Relaxed crystal structures

CrSb2 (Pnnm), relaxed in PBE:
{"group": "Pnnm", "cell": {"a": 6.043, "b": 6.908, "c": 3.313}, "sites": [["Cr", "2a", 0, 0, 0], ["Sb", "4g", 0.182, 0.3627, 0]]}

MnGe2 (I4/mcm), relaxed in PBE:
{"group": "I4/mcm", "cell": {"a": 5.952, "c": 5.011}, "sites": [["Mn", "4a", 0, 0, 0.25], ["Ge", "8h", 0.1572, 0.6572, 0]]}

Sc2Mn (I4/mcm), relaxed in PBE:
{"group": "I4/mcm", "cell": {"a": 6.53, "c": 5.596}, "sites": [["Mn", "4a", 0, 0, 0.25], ["Sc", "8h", 0.1719, 0.6719, 0]]}

Zr2Mn (I4/mcm), relaxed in PBE:
{"group": "I4/mcm", "cell": {"a": 6.389, "c": 5.638}, "sites": [["Mn", "4a", 0, 0, 0.25], ["Zr", "8h", 0.176, 0.676, 0]]}
